Relaxed crystal structures

InTe (I4/mcm), relaxed in HSE06:
{"group": "I4/mcm", "cell": {"a": 8.579, "c": 7.201}, "sites": [["In", "4a", 0, 0, 0.25], ["In", "4b", 0, 0.5, 0.25], ["Te", "8h", 0.179, 0.679, 0]]}

TlAlTe2 (I4/mcm), relaxed in HSE06:
{"group": "I4/mcm", "cell": {"a": 8.63, "c": 6.838}, "sites": [["Tl", "4a", 0, 0, 0.25], ["Al", "4b", 0, 0.5, 0.25], ["Te", "8h", 0.1649, 0.6649, 0]]}

TlTe (I4/mcm), relaxed in HSE06:
{"group": "I4/mcm", "cell": {"a": 8.623, "c": 7.393}, "sites": [["Tl", "4a", 0, 0, 0.25], ["Tl", "4b", 0, 0.5, 0.25], ["Te", "8h", 0.1818, 0.6818, 0]]}

KTlTe2 (I4/mcm), relaxed in HSE06:
{"group": "I4/mcm", "cell": {"a": 8.76, "c": 7.511}, "sites": [["K", "4a", 0, 0, 0.25], ["Tl", "4b", 0, 0.5, 0.25], ["Te", "8h", 0.1767, 0.6767, 0]]}

BaCdTe2 (I4/mcm), relaxed in HSE06:
{"group": "I4/mcm", "cell": {"a": 8.3, "c": 7.801}, "sites": [["Ba", "4a", 0, 0, 0.25], ["Cd", "4b", 0, 0.5, 0.25], ["Te", "8h", 0.1819, 0.6819, 0]]}

BaHgTe2 (I4/mcm), relaxed in HSE06:
{"group": "I4/mcm", "cell": {"a": 8.262, "c": 7.872}, "sites": [["Ba", "4a", 0, 0, 0.25], ["Hg", "4b", 0, 0.5, 0.25], ["Te", "8h", 0.1817, 0.6817, 0]]}

CsTlTe2 (I4/mcm), relaxed in HSE06:
{"group": "I4/mcm", "cell": {"a": 9.297, "c": 7.725}, "sites": [["Cs", "4a", 0, 0, 0.25], ["Tl", "4b", 0, 0.5, 0.25], ["Te", "8h", 0.1632, 0.6632, 0]]}

CsAlTe2 (I4/mcm), relaxed in HSE06:
{"group": "I4/mcm", "cell": {"a": 9.237, "c": 7.152}, "sites": [["Cs", "4a", 0, 0, 0.25], ["Al", "4b", 0, 0.5, 0.25], ["Te", "8h", 0.1502, 0.6502, 0]]}

CsInTe2 (I4/mcm), relaxed in HSE06:
{"group": "I4/mcm", "cell": {"a": 9.298, "c": 7.572}, "sites": [["Cs", "4a", 0, 0, 0.25], ["In", "4b", 0, 0.5, 0.25], ["Te", "8h", 0.1599, 0.6599, 0]]}
